Relaxed structures from a DFT study of these cases:
- MoCl5 adsorbed on a full inhibitor layer of trimethoxy(propyl)silane (bound by Si(nPr)(OMe)3 + H* → SiC5H13O2* + CH4O; 2.5 per nm²) on amorphous HfO2 with 6.7 OH per nm²
- the reaction [C5H13O2Si]* + MoCl5 → Cl* + [C5H13O2Si]MoCl4* at a full inhibitor layer of trimethoxy(propyl)silane (bound by Si(nPr)(OMe)3 + H* → SiC5H13O2* + CH4O; 2.5 per nm²) on amorphous HfO2 with 6.7 OH per nm²
- the reaction MoCl5 → MoCl4* + Cl* at a full inhibitor layer of trimethoxy(propyl)silane (bound by Si(nPr)(OMe)3 + H* → SiC5H13O2* + CH4O; 2.5 per nm²) on amorphous HfO2 with 6.7 OH per nm²
- the reaction O-H* + MoCl5 → O-MoCl4* + HCl at a full inhibitor layer of trimethoxy(propyl)silane (bound by Si(nPr)(OMe)3 + H* → SiC5H13O2* + CH4O; 2.5 per nm²) on amorphous HfO2 with 6.7 OH per nm²
- MoCl5 adsorbed on a full inhibitor layer of trimethoxy(propyl)silane (bound by Si(nPr)(OMe)3 + H* → SiC5H13O2* + CH4O; 2.5 per nm²), less one molecule per cell, on amorphous HfO2 with 6.7 OH per nm²
- the reaction O-H* + MoCl5 → O-MoCl4* + HCl at a full inhibitor layer of trimethoxy(propyl)silane (bound by Si(nPr)(OMe)3 + H* → SiC5H13O2* + CH4O; 2.5 per nm²), less one molecule per cell, on amorphous HfO2 with 6.7 OH per nm²
- the reaction O-[C5H13O2Si]* + MoCl5 → O-MoCl4* + [C5H13O2Si]Cl* at a full inhibitor layer of trimethoxy(propyl)silane (bound by Si(nPr)(OMe)3 + H* → SiC5H13O2* + CH4O; 2.5 per nm²), less one molecule per cell, on amorphous HfO2 with 6.7 OH per nm²

They can include metastable forms and reference structures, such as a clean host or a free molecule. Learned potentials proposed many of the starting structures, and made any amorphous part.

A slab (C10Cl5H38Hf28MoO67Si2, net moment 1 μB), relaxed in r2SCAN+rVV10 with the first 49 atoms held:
151
Lattice="11.0452 0 0 -0.3012 10.8186 0 0 0 30" pbc="T T F"
H 3.936 6.808 6
O 4.147 7.473 6.655
H 0.503 1.544 7.021
H 2.618 3.776 7.005
O 1.034 0.885 7.479
O 1.971 3.436 7.627
H 6.892 8.544 7.691
O 1.544 9.102 7.87
O 9.528 8.735 8.066
Hf 3.057 7.979 8.209
H 4.377 10.627 8.22
O 2.018 6.307 8.3
O 4.565 9.685 8.312
O 6.901 8.257 8.61
Hf -0.088 9.996 8.559
O 10.165 4.413 8.75
Hf 2.333 1.742 8.914
O 4.261 1.958 8.916
Hf 1.026 4.792 8.981
H 6.879 6.044 8.958
O 9.872 0.572 9.287
O 6.962 5.309 9.578
O 7.571 2.533 9.751
Hf 8.725 8.243 9.782
O 1.72 0.124 9.932
Hf 5.617 9.168 10.042
O 1.548 3.061 10.13
Hf 8.717 4.309 10.109
O 3.958 7.954 10.117
Hf 5.618 2.347 10.356
O 9.403 6.454 10.389
O 10.53 9.066 10.431
O 5.564 0.263 10.567
Hf 8.797 1.012 10.78
O 7.66 9.826 10.836
O 0.983 5.385 10.872
O 5.046 4.194 10.951
O 6.887 7.56 10.973
O 9.74 2.813 11.216
Hf 6.206 5.764 11.69
O 1.466 8.172 11.661
Hf 0.733 10.249 11.7
Hf -0.152 6.857 11.828
Hf 0.517 3.438 11.92
O 7.726 4.499 11.956
O 4.279 2.079 12.061
O 6.846 1.814 12.203
Hf 3.387 7.977 12.179
O 5.192 9.052 12.168
O 10.017 0.19 12.241
O 4.17 6.115 12.326
O 0.967 1.462 12.35
O 10.302 5.022 12.589
O 2.806 10.178 12.551
Hf 5.174 0.314 12.653
Hf 4.002 4.009 12.737
O 9.411 8.12 12.765
Hf 7.376 8.667 12.764
O 2.08 3.787 13.166
O 6.788 6.851 13.486
O 6.697 10.446 13.494
Hf 7.462 3.118 13.649
O 5.741 4.208 13.59
O 0.458 9.912 13.728
O 0.384 6.863 13.888
Hf 10.804 1.066 14.046
O 8.86 1.708 14.242
O 3.02 8.109 14.23
O -0.072 3.147 14.274
O 4.41 0.281 14.532
Hf 10.208 5.141 14.574
Hf 10.168 8.59 14.741
Hf 2.283 10.086 14.712
O 8.279 4.665 14.807
H 5.721 4.981 14.779
O 7.973 8.771 14.838
O 3.181 5.144 14.965
O 1.583 1.22 15.09
Hf 7.913 0.121 15.152
O 6.572 1.847 15.151
Hf 1.878 3.341 15.214
O 3.876 2.824 15.448
Hf 1.925 6.794 15.358
O 9.645 10.525 15.413
Hf 7.397 6.727 15.468
O 9.462 6.847 15.584
O 5.784 5.439 15.691
O 0.742 5.072 15.819
O 0.966 8.575 15.85
Hf 4.967 1.303 16.228
O 3.101 10.411 16.64
O 6.31 7.942 16.682
O 6.258 10.623 16.691
Hf 4.227 4.708 16.758
H 6.163 9.635 16.832
O 3.023 6.514 17.106
H 5.621 7.518 17.21
H 0.862 0.682 17.348
O 2.381 3.682 17.294
H 9.126 4.088 17.398
O 5.303 3.011 17.481
H 9.89 5.704 17.525
O 7.826 5.692 17.63
H 1.741 4.251 17.744
H 3.285 7.197 17.742
C 9.097 5.063 17.895
H 5.915 3.14 18.225
Si 3.033 10.208 18.229
O 5.236 5.688 18.299
C 0.814 0.701 18.439
O 4.397 0.647 18.545
H 9.817 1.446 18.483
H 9.648 10.502 18.494
H 1.238 1.664 18.745
O 3.731 8.783 18.68
H 0.865 9.418 18.818
C 10.401 0.605 18.871
Si 6.708 5.563 18.892
H 9.248 4.916 18.967
H 8.044 8.308 18.952
C 1.366 10.378 19.008
H 6.362 8.576 19.3
O 6.859 4.02 19.482
C 5.192 0.744 19.724
H 5.675 1.718 19.734
Cl 1.006 5.619 19.701
H 5.651 10.779 19.728
C 7.301 8.244 19.753
H 10.306 0.604 19.96
H 3.998 7.208 19.956
C 3.625 8.232 20.002
H 1.444 10.464 20.1
C 7.173 6.785 20.21
H 8.235 2.715 20.277
H 2.588 8.215 20.341
Cl 3.654 3.812 20.368
H 4.565 0.662 20.617
C 7.578 3.526 20.6
H 7.807 10.204 20.553
H 8.128 6.477 20.656
H 4.234 8.803 20.707
C 7.691 9.173 20.896
H 6.436 6.708 21.022
H 8.19 4.301 21.067
H 6.876 3.144 21.346
H 8.641 8.867 21.342
Cl -0.009 3.103 21.434
Mo 1.845 4.376 21.523
H 6.938 9.161 21.689
Cl 1.86 6.277 22.726
Cl 2.553 3.189 23.382

A slab (C10H38Hf28O67Si2), relaxed in r2SCAN+rVV10 with the first 49 atoms held:
145
Lattice="11.0452 0 0 -0.3012 10.8186 0 0 0 30" pbc="T T F"
H 3.936 6.808 6
O 4.147 7.473 6.655
H 0.503 1.544 7.021
H 2.618 3.776 7.005
O 1.034 0.885 7.479
O 1.971 3.436 7.627
H 6.892 8.544 7.691
O 1.544 9.102 7.87
O 9.528 8.735 8.066
Hf 3.057 7.979 8.209
H 4.377 10.627 8.22
O 2.018 6.307 8.3
O 4.565 9.685 8.312
O 6.901 8.257 8.61
Hf -0.088 9.996 8.559
O 10.165 4.413 8.75
Hf 2.333 1.742 8.914
O 4.261 1.958 8.916
Hf 1.026 4.792 8.981
H 6.879 6.044 8.958
O 9.872 0.572 9.287
O 6.962 5.309 9.578
O 7.571 2.533 9.751
Hf 8.725 8.243 9.782
O 1.72 0.124 9.932
Hf 5.617 9.168 10.042
O 1.548 3.061 10.13
Hf 8.717 4.309 10.109
O 3.958 7.954 10.117
Hf 5.618 2.347 10.356
O 9.403 6.454 10.389
O 10.53 9.066 10.431
O 5.564 0.263 10.567
Hf 8.797 1.012 10.78
O 7.66 9.826 10.836
O 0.983 5.385 10.872
O 5.046 4.194 10.951
O 6.887 7.56 10.973
O 9.74 2.813 11.216
Hf 6.206 5.764 11.69
O 1.466 8.172 11.661
Hf 0.733 10.249 11.7
Hf -0.152 6.857 11.828
Hf 0.517 3.438 11.92
O 7.726 4.499 11.956
O 4.279 2.079 12.061
O 6.846 1.814 12.203
Hf 3.387 7.977 12.179
O 5.192 9.052 12.168
O 9.962 0.163 12.263
O 0.984 1.477 12.343
O 4.173 6.115 12.33
Hf 5.161 0.308 12.649
O 10.294 5.028 12.589
O 2.811 10.178 12.558
Hf 4.004 4.006 12.731
Hf 7.384 8.688 12.749
O 9.412 8.1 12.768
O 2.083 3.833 13.178
O 6.785 6.862 13.481
O 6.681 10.452 13.494
Hf 7.463 3.128 13.633
O 5.736 4.218 13.599
O 0.461 9.912 13.722
O 0.387 6.86 13.895
Hf 10.797 1.072 13.995
O 8.861 1.732 14.242
O 3.021 8.111 14.237
O -0.072 3.156 14.257
O 4.412 0.282 14.541
Hf 10.204 5.144 14.57
Hf 10.16 8.6 14.725
Hf 2.271 10.103 14.718
O 8.271 4.683 14.814
H 5.717 4.979 14.807
O 7.972 8.779 14.827
O 3.175 5.162 14.999
Hf 7.926 0.134 15.13
O 1.572 1.221 15.097
O 6.579 1.868 15.149
Hf 1.868 3.335 15.2
Hf 7.392 6.737 15.445
Hf 1.915 6.806 15.353
O 9.647 10.53 15.4
O 3.87 2.833 15.46
O 9.456 6.856 15.588
O 5.782 5.439 15.72
O 0.726 5.065 15.834
O 0.966 8.588 15.847
Hf 4.989 1.314 16.212
O 6.292 7.95 16.667
O 3.077 10.456 16.657
O 6.287 10.636 16.677
Hf 4.204 4.711 16.765
H 6.178 9.651 16.817
O 2.955 6.5 17.154
H 5.593 7.509 17.165
O 2.348 3.683 17.318
O 5.276 3.019 17.503
H 9.853 5.749 17.477
H 0.119 10.297 17.46
H 9.101 4.133 17.62
H 1.687 4.31 17.636
O 7.805 5.758 17.691
H 3.196 7.202 17.775
C 9.084 5.167 17.978
Si 2.952 10.388 18.247
H 5.877 3.149 18.252
O 5.184 5.681 18.338
H 10.29 1.46 18.379
O 4.54 0.604 18.511
C 0.101 10.461 18.538
H 9.303 0.006 18.57
H 1.742 1.339 18.637
O 3.311 8.871 18.78
C 10.231 0.492 18.886
Si 6.659 5.599 18.921
C 1.72 0.295 18.983
H 7.723 8.463 18.979
H 0.005 9.467 18.99
H 9.285 5.177 19.053
H 6.035 8.558 19.383
O 6.842 4.066 19.54
H 6.155 1.171 19.626
C 5.072 1.081 19.735
C 7.017 8.314 19.801
H 10.164 0.681 19.963
H 4.652 2.06 19.975
H 8.548 3.012 20.045
H 1.781 0.343 20.079
H 3.312 7.319 20.103
C 3.114 8.392 20.106
C 7.048 6.846 20.245
H 2.089 8.568 20.444
H 4.865 0.379 20.547
C 7.731 3.565 20.518
H 7.349 10.308 20.607
H 8.036 6.629 20.673
H 3.811 8.868 20.803
C 7.344 9.269 20.943
H 8.156 4.365 21.131
H 6.333 6.69 21.065
H 7.185 2.884 21.176
H 8.331 9.053 21.363
H 6.616 9.178 21.755

A slab (C10Cl5H38Hf28MoO67Si2, net moment 1 μB), relaxed in r2SCAN+rVV10 with the first 49 atoms held:
151
Lattice="11.0452 0 0 -0.3012 10.8186 0 0 0 30" pbc="T T F"
H 3.936 6.808 6
O 4.147 7.473 6.655
H 0.503 1.544 7.021
H 2.618 3.776 7.005
O 1.034 0.885 7.479
O 1.971 3.436 7.627
H 6.892 8.544 7.691
O 1.544 9.102 7.87
O 9.528 8.735 8.066
Hf 3.057 7.979 8.209
H 4.377 10.627 8.22
O 2.018 6.307 8.3
O 4.565 9.685 8.312
O 6.901 8.257 8.61
Hf -0.088 9.996 8.559
O 10.165 4.413 8.75
Hf 2.333 1.742 8.914
O 4.261 1.958 8.916
Hf 1.026 4.792 8.981
H 6.879 6.044 8.958
O 9.872 0.572 9.287
O 6.962 5.309 9.578
O 7.571 2.533 9.751
Hf 8.725 8.243 9.782
O 1.72 0.124 9.932
Hf 5.617 9.168 10.042
O 1.548 3.061 10.13
Hf 8.717 4.309 10.109
O 3.958 7.954 10.117
Hf 5.618 2.347 10.356
O 9.403 6.454 10.389
O 10.53 9.066 10.431
O 5.564 0.263 10.567
Hf 8.797 1.012 10.78
O 7.66 9.826 10.836
O 0.983 5.385 10.872
O 5.046 4.194 10.951
O 6.887 7.56 10.973
O 9.74 2.813 11.216
Hf 6.206 5.764 11.69
O 1.466 8.172 11.661
Hf 0.733 10.249 11.7
Hf -0.152 6.857 11.828
Hf 0.517 3.438 11.92
O 7.726 4.499 11.956
O 4.279 2.079 12.061
O 6.846 1.814 12.203
Hf 3.387 7.977 12.179
O 5.192 9.052 12.168
O 9.948 0.152 12.267
O 0.96 1.467 12.322
O 4.163 6.107 12.333
O 10.306 5.022 12.591
O 2.83 10.18 12.58
Hf 5.153 0.312 12.666
Hf 3.982 4.02 12.685
O 9.414 8.085 12.773
Hf 7.379 8.679 12.762
O 2.091 3.745 13.212
O 6.771 6.854 13.478
O 6.651 10.437 13.537
O 5.666 4.129 13.639
Hf 7.44 3.107 13.66
O 0.462 9.892 13.717
O 0.417 6.84 13.88
Hf 10.776 1.053 13.989
O 3.064 8.09 14.222
O 8.831 1.711 14.258
O 10.946 3.138 14.262
O 4.368 0.453 14.562
Hf 10.229 5.135 14.573
O 8.272 4.703 14.728
Hf 10.18 8.58 14.728
Hf 2.275 10.138 14.718
H 5.685 4.969 14.805
O 7.985 8.756 14.825
O 1.584 1.19 15.021
O 3.227 4.99 15.076
Hf 7.913 0.119 15.165
O 6.555 1.877 15.214
Hf 1.83 3.321 15.224
Hf 1.974 6.799 15.348
Hf 7.444 6.709 15.45
O 9.643 10.513 15.391
O 9.502 6.834 15.591
O 5.802 5.437 15.704
O 0.814 5.05 15.792
O 1.008 8.541 15.82
O 3.583 2.783 16.183
Hf 4.981 1.292 16.341
O 3.099 10.405 16.646
O 6.258 10.596 16.705
O 6.443 7.904 16.76
Hf 4.329 4.754 16.867
H 6.204 9.611 16.873
H 8.632 3.639 16.972
O 3.166 6.573 17.037
H 9.846 4.951 17.157
H 5.751 7.486 17.293
O 7.884 5.506 17.499
H 0.08 10.298 17.487
O 5.517 3.051 17.585
C 8.929 4.515 17.552
H 3.395 7.284 17.664
Cl 0.735 2.751 17.799
H 6.338 3.226 18.063
Si 3.041 10.195 18.239
O 5.376 5.8 18.345
H 0.266 8.82 18.398
O 4.498 0.583 18.531
C 0.184 9.906 18.501
H 9.124 4.222 18.581
O 3.713 8.746 18.644
O 3.127 4.149 18.721
Si 6.895 5.749 18.847
Cl 0.68 6.015 18.835
H 9.082 9.876 18.828
H 3.68 3.382 18.962
C 1.456 10.492 19.128
H 1.64 0.757 19.18
H 8.527 7.433 19.268
C 9.987 10.265 19.306
H 10.186 0.532 19.39
H 6.084 1.406 19.527
H 6.94 8.124 19.46
H 5.749 10.446 19.523
C 5.443 0.531 19.605
O 7.158 4.362 19.714
C 7.55 7.255 19.733
Mo 1.492 4.1 19.802
H 4.027 7.172 19.906
C 3.499 8.124 19.925
H 2.437 7.942 20.093
H 1.56 10.162 20.169
H 10.034 9.854 20.318
H 4.919 0.558 20.562
H 5.297 4.072 20.62
Cl 10.585 3.338 20.667
H 3.898 8.745 20.729
C 6.368 3.984 20.834
Cl 2.693 2.367 20.878
H 6.596 2.945 21.076
C 7.719 7.179 21.256
H 8.184 6.226 21.53
Cl 2.131 5.411 21.574
H 8.423 7.953 21.576
H 6.603 4.596 21.706
H 5.644 6.658 21.69
H 6.014 8.371 21.839
C 6.411 7.368 22.013
H 6.546 7.245 23.089

A slab (C10H38Hf28O67Si2), relaxed in r2SCAN+rVV10 with the first 49 atoms held:
145
Lattice="11.0452 0 0 -0.3012 10.8186 0 0 0 30" pbc="T T F"
H 3.936 6.808 6
O 4.147 7.473 6.655
H 0.503 1.544 7.021
H 2.618 3.776 7.005
O 1.034 0.885 7.479
O 1.971 3.436 7.627
H 6.892 8.544 7.691
O 1.544 9.102 7.87
O 9.528 8.735 8.066
Hf 3.057 7.979 8.209
H 4.377 10.627 8.22
O 2.018 6.307 8.3
O 4.565 9.685 8.312
O 6.901 8.257 8.61
Hf -0.088 9.996 8.559
O 10.165 4.413 8.75
Hf 2.333 1.742 8.914
O 4.261 1.958 8.916
Hf 1.026 4.792 8.981
H 6.879 6.044 8.958
O 9.872 0.572 9.287
O 6.962 5.309 9.578
O 7.571 2.533 9.751
Hf 8.725 8.243 9.782
O 1.72 0.124 9.932
Hf 5.617 9.168 10.042
O 1.548 3.061 10.13
Hf 8.717 4.309 10.109
O 3.958 7.954 10.117
Hf 5.618 2.347 10.356
O 9.403 6.454 10.389
O 10.53 9.066 10.431
O 5.564 0.263 10.567
Hf 8.797 1.012 10.78
O 7.66 9.826 10.836
O 0.983 5.385 10.872
O 5.046 4.194 10.951
O 6.887 7.56 10.973
O 9.74 2.813 11.216
Hf 6.206 5.764 11.69
O 1.466 8.172 11.661
Hf 0.733 10.249 11.7
Hf -0.152 6.857 11.828
Hf 0.517 3.438 11.92
O 7.726 4.499 11.956
O 4.279 2.079 12.061
O 6.846 1.814 12.203
Hf 3.387 7.977 12.179
O 5.192 9.052 12.168
O 9.96 0.163 12.265
O 0.983 1.475 12.341
O 4.175 6.117 12.33
Hf 5.161 0.308 12.647
O 10.291 5.029 12.587
O 2.809 10.176 12.557
Hf 4.009 4.004 12.742
Hf 7.384 8.69 12.747
O 9.412 8.102 12.766
O 2.085 3.84 13.171
O 6.787 6.866 13.482
O 6.681 10.454 13.495
Hf 7.467 3.13 13.631
O 5.747 4.228 13.602
O 0.461 9.911 13.723
O 0.391 6.859 13.893
Hf 10.795 1.071 13.994
O 8.86 1.732 14.246
O -0.07 3.154 14.246
O 3.019 8.111 14.238
O 4.411 0.267 14.54
Hf 10.204 5.144 14.569
Hf 10.16 8.601 14.719
Hf 2.271 10.096 14.718
O 8.279 4.672 14.822
H 5.754 4.963 14.821
O 7.972 8.785 14.826
O 3.185 5.169 14.989
Hf 7.924 0.137 15.132
O 1.573 1.221 15.093
O 6.576 1.871 15.154
Hf 1.871 3.324 15.189
O 3.877 2.832 15.415
Hf 1.918 6.798 15.353
Hf 7.389 6.756 15.444
O 9.647 10.53 15.402
O 9.45 6.858 15.569
O 5.819 5.417 15.74
O 0.726 5.061 15.832
O 0.965 8.581 15.845
Hf 4.979 1.304 16.204
O 6.264 7.986 16.637
O 3.063 10.466 16.662
O 6.278 10.635 16.675
Hf 4.206 4.703 16.753
H 6.167 9.641 16.791
O 2.974 6.491 17.152
H 5.618 7.537 17.195
O 2.351 3.668 17.295
O 5.205 2.986 17.507
H 0.192 10.01 17.546
H 8.184 3.339 17.578
H 1.686 4.285 17.622
H 9.873 5.41 17.629
O 7.864 5.941 17.731
H 3.232 7.205 17.755
H 9.56 7.078 18.124
C 9.216 6.048 18.22
H 10.257 1.152 18.323
H 5.749 3.133 18.295
O 5.235 5.605 18.333
Si 2.995 10.337 18.255
O 4.56 0.57 18.535
C 8.11 3.123 18.65
C 0.158 10.239 18.613
H 9.042 10.489 18.62
H 1.694 1.2 18.659
H 7.849 2.071 18.778
O 3.409 8.82 18.754
C 10.244 0.224 18.903
Si 6.722 5.491 18.891
C 1.742 0.163 19.021
H 9.078 3.295 19.127
H 0.111 9.27 19.125
H 6.402 0.133 19.331
O 7.097 3.915 19.272
H 9.27 5.743 19.268
H 7.754 8.281 19.395
C 5.461 0.6 19.63
H 6.03 8.345 19.628
H 5.638 1.636 19.923
H 10.163 0.49 19.962
H 3.437 7.232 20.035
C 3.123 8.277 20.042
H 1.825 0.235 20.113
C 6.965 8.052 20.12
H 2.054 8.333 20.265
C 6.945 6.545 20.407
H 5.053 0.061 20.489
H 3.68 8.8 20.824
H 7.855 6.26 20.948
H 6.117 6.309 21.087
H 7.23 9.951 21.163
C 7.177 8.882 21.381
H 8.11 8.601 21.875
H 6.367 8.721 22.098

A slab (C10Cl5H38Hf28MoO67Si2, net moment 1 μB), relaxed in r2SCAN+rVV10 with the first 49 atoms held:
151
Lattice="11.0452 0 0 -0.3012 10.8186 0 0 0 30" pbc="T T F"
H 3.936 6.808 6
O 4.147 7.473 6.655
H 0.503 1.544 7.021
H 2.618 3.776 7.005
O 1.034 0.885 7.479
O 1.971 3.436 7.627
H 6.892 8.544 7.691
O 1.544 9.102 7.87
O 9.528 8.735 8.066
Hf 3.057 7.979 8.209
H 4.377 10.627 8.22
O 2.018 6.307 8.3
O 4.565 9.685 8.312
O 6.901 8.257 8.61
Hf -0.088 9.996 8.559
O 10.165 4.413 8.75
Hf 2.333 1.742 8.914
O 4.261 1.958 8.916
Hf 1.026 4.792 8.981
H 6.879 6.044 8.958
O 9.872 0.572 9.287
O 6.962 5.309 9.578
O 7.571 2.533 9.751
Hf 8.725 8.243 9.782
O 1.72 0.124 9.932
Hf 5.617 9.168 10.042
O 1.548 3.061 10.13
Hf 8.717 4.309 10.109
O 3.958 7.954 10.117
Hf 5.618 2.347 10.356
O 9.403 6.454 10.389
O 10.53 9.066 10.431
O 5.564 0.263 10.567
Hf 8.797 1.012 10.78
O 7.66 9.826 10.836
O 0.983 5.385 10.872
O 5.046 4.194 10.951
O 6.887 7.56 10.973
O 9.74 2.813 11.216
Hf 6.206 5.764 11.69
O 1.466 8.172 11.661
Hf 0.733 10.249 11.7
Hf -0.152 6.857 11.828
Hf 0.517 3.438 11.92
O 7.726 4.499 11.956
O 4.279 2.079 12.061
O 6.846 1.814 12.203
Hf 3.387 7.977 12.179
O 5.192 9.052 12.168
O 9.984 0.176 12.248
O 1.003 1.496 12.341
O 4.164 6.113 12.338
O 10.293 5.036 12.588
O 2.811 10.173 12.558
Hf 5.175 0.305 12.658
Hf 4.003 3.984 12.69
O 9.408 8.109 12.766
Hf 7.381 8.673 12.756
O 2.092 3.916 13.227
O 6.787 6.854 13.488
O 6.69 10.448 13.485
O 5.706 4.219 13.587
Hf 7.443 3.117 13.655
O 0.454 9.921 13.721
O 0.383 6.871 13.891
Hf 10.79 1.08 13.99
O 8.854 1.739 14.233
O -0.07 3.16 14.233
O 2.991 8.098 14.249
O 4.4 0.281 14.537
Hf 10.171 5.138 14.57
Hf 10.137 8.621 14.726
Hf 2.261 10.12 14.72
O 8.256 4.66 14.821
H 5.717 4.984 14.778
O 7.959 8.784 14.837
Hf 7.908 0.143 15.133
O 1.566 1.247 15.08
O 6.546 1.845 15.112
Hf 1.844 3.355 15.214
O 3.147 5.219 15.265
Hf 1.828 6.831 15.346
O 9.633 10.545 15.38
O 3.849 2.837 15.509
Hf 7.382 6.755 15.483
O 9.446 6.86 15.56
O 5.804 5.415 15.704
O 0.7 5.068 15.811
O 0.928 8.603 15.848
Hf 4.973 1.272 16.245
O 6.204 7.985 16.602
O 6.243 10.615 16.647
O 3.039 10.486 16.651
Hf 4.331 4.611 16.801
H 6.138 9.62 16.778
H 5.585 7.544 17.199
O 5.451 2.98 17.446
O 2.627 6.727 17.436
H 0.146 10.707 17.37
H 9.383 4.568 17.693
O 7.782 5.909 17.705
Cl 2.187 3.509 17.833
H 9.821 6.297 17.785
H 2.997 7.573 17.84
C 9.124 5.537 18.125
H 2.019 6.384 18.14
H 6.054 3.144 18.203
O 5.183 5.724 18.253
Si 2.945 10.391 18.256
H 0.038 9.339 18.449
C 0.107 10.432 18.427
O 4.471 0.683 18.499
H 9.002 10.698 18.56
O 3.46 8.867 18.658
Si 6.639 5.648 18.939
H 10.246 1.322 18.985
C 1.7 0.07 19.127
C 10.212 0.231 19.057
H 1.711 1.164 19.193
H 9.184 5.463 19.213
H 7.981 8.378 19.232
H 6.258 8.643 19.252
O 6.898 4.086 19.408
O 1.157 6.229 19.591
C 4.796 1.291 19.761
H 4.435 2.319 19.778
H 5.878 1.26 19.886
C 7.096 8.311 19.875
H 3.821 7.381 20.035
C 3.548 8.436 20.037
H 9.833 10.794 20.117
H 1.409 10.534 20.165
C 6.895 6.853 20.311
H 7.835 2.619 20.492
H 2.592 8.558 20.541
H 4.327 0.738 20.576
H 4.322 9.003 20.556
C 7.414 3.612 20.658
H 7.389 10.281 20.75
Cl 0.362 3.314 20.928
H 7.753 6.544 20.917
H 8.209 4.258 21.032
H 6.024 6.769 20.974
Cl 3.347 4.53 21.106
Mo 1.187 5.482 21.1
C 7.261 9.244 21.068
H 6.61 3.554 21.394
H 8.134 8.963 21.66
H 6.392 9.195 21.73
Cl 10.118 6.054 21.95
Cl 2.024 6.94 22.698

A slab (C10Cl5H38Hf28MoO67Si2, net moment 1 μB), relaxed in r2SCAN+rVV10 with the first 49 atoms held:
151
Lattice="11.0452 0 0 -0.3012 10.8186 0 0 0 30" pbc="T T F"
H 3.936 6.808 6
O 4.147 7.473 6.655
H 0.503 1.544 7.021
H 2.618 3.776 7.005
O 1.034 0.885 7.479
O 1.971 3.436 7.627
H 6.892 8.544 7.691
O 1.544 9.102 7.87
O 9.528 8.735 8.066
Hf 3.057 7.979 8.209
H 4.377 10.627 8.22
O 2.018 6.307 8.3
O 4.565 9.685 8.312
O 6.901 8.257 8.61
Hf -0.088 9.996 8.559
O 10.165 4.413 8.75
Hf 2.333 1.742 8.914
O 4.261 1.958 8.916
Hf 1.026 4.792 8.981
H 6.879 6.044 8.958
O 9.872 0.572 9.287
O 6.962 5.309 9.578
O 7.571 2.533 9.751
Hf 8.725 8.243 9.782
O 1.72 0.124 9.932
Hf 5.617 9.168 10.042
O 1.548 3.061 10.13
Hf 8.717 4.309 10.109
O 3.958 7.954 10.117
Hf 5.618 2.347 10.356
O 9.403 6.454 10.389
O 10.53 9.066 10.431
O 5.564 0.263 10.567
Hf 8.797 1.012 10.78
O 7.66 9.826 10.836
O 0.983 5.385 10.872
O 5.046 4.194 10.951
O 6.887 7.56 10.973
O 9.74 2.813 11.216
Hf 6.206 5.764 11.69
O 1.466 8.172 11.661
Hf 0.733 10.249 11.7
Hf -0.152 6.857 11.828
Hf 0.517 3.438 11.92
O 7.726 4.499 11.956
O 4.279 2.079 12.061
O 6.846 1.814 12.203
Hf 3.387 7.977 12.179
O 5.192 9.052 12.168
O 9.947 0.152 12.268
O 0.962 1.465 12.319
O 4.164 6.106 12.335
O 10.304 5.026 12.586
O 2.831 10.177 12.583
Hf 5.151 0.312 12.668
Hf 3.985 4.02 12.687
O 9.411 8.082 12.774
Hf 7.38 8.68 12.761
O 2.094 3.753 13.21
O 6.76 6.856 13.478
O 6.655 10.437 13.53
O 5.666 4.129 13.646
Hf 7.439 3.106 13.655
O 0.464 9.887 13.718
O 0.414 6.843 13.884
Hf 10.778 1.053 13.987
O 10.949 3.142 14.245
O 3.066 8.084 14.226
O 8.836 1.718 14.26
O 4.367 0.453 14.562
Hf 10.229 5.143 14.568
O 8.263 4.72 14.711
Hf 10.182 8.576 14.734
Hf 2.277 10.137 14.723
H 5.678 4.949 14.842
O 7.983 8.753 14.827
O 1.589 1.185 15.011
O 3.234 4.968 15.103
Hf 7.916 0.12 15.159
O 6.555 1.87 15.201
Hf 1.827 3.32 15.221
Hf 7.433 6.704 15.438
Hf 1.979 6.794 15.358
O 9.645 10.511 15.389
O 9.49 6.829 15.596
O 5.801 5.41 15.743
O 0.811 5.057 15.783
O 1.007 8.536 15.828
O 3.555 2.762 16.23
Hf 4.985 1.287 16.346
O 6.392 7.891 16.728
O 3.115 10.406 16.654
O 6.269 10.591 16.695
H 8.105 3.605 16.841
Hf 4.328 4.704 16.911
H 6.203 9.607 16.861
H 9.608 4.546 17.072
O 3.131 6.546 17.073
H 5.653 7.498 17.209
O 5.555 3.038 17.542
C 8.625 4.318 17.482
H 0.163 10.342 17.526
O 7.88 5.541 17.576
Cl 0.558 2.752 17.655
H 3.362 7.259 17.695
H 6.353 3.184 18.056
Si 3.094 10.215 18.251
O 5.337 5.728 18.395
O 4.568 0.581 18.515
H 8.8 3.887 18.465
H 0.357 8.899 18.485
C 0.267 9.988 18.554
O 2.96 4.191 18.709
Cl 0.088 5.974 18.743
O 3.727 8.75 18.658
Si 6.851 5.846 18.885
H 9.166 9.935 18.866
H 8.168 7.858 19.02
H 1.749 0.864 19.166
C 1.542 10.594 19.161
C 10.059 10.355 19.338
H 10.239 0.621 19.385
Mo 1.432 4.265 19.442
H 6.503 8.167 19.425
H 5.894 10.585 19.511
C 5.477 0.582 19.623
H 5.992 1.539 19.635
C 7.338 7.485 19.629
O 7.064 4.551 19.918
C 3.464 8.142 19.938
H 3.997 7.193 19.961
H 2.396 7.956 20.06
H 1.644 10.301 20.214
H 10.105 9.98 20.364
H 9.057 4.87 20.484
H 4.925 0.486 20.558
H 8.42 3.231 20.728
H 5.713 3.95 20.753
C 8.179 4.293 20.781
H 3.819 8.779 20.752
Cl 0.661 2.645 20.869
C 7.704 7.558 21.117
Cl 1.912 5.512 21.322
H 8.562 6.915 21.328
H 8.043 8.575 21.339
Cl 4.858 3.435 21.618
H 7.911 4.547 21.807
H 6.136 6.216 21.837
H 5.729 7.923 21.926
C 6.546 7.208 22.043
H 6.853 7.229 23.09
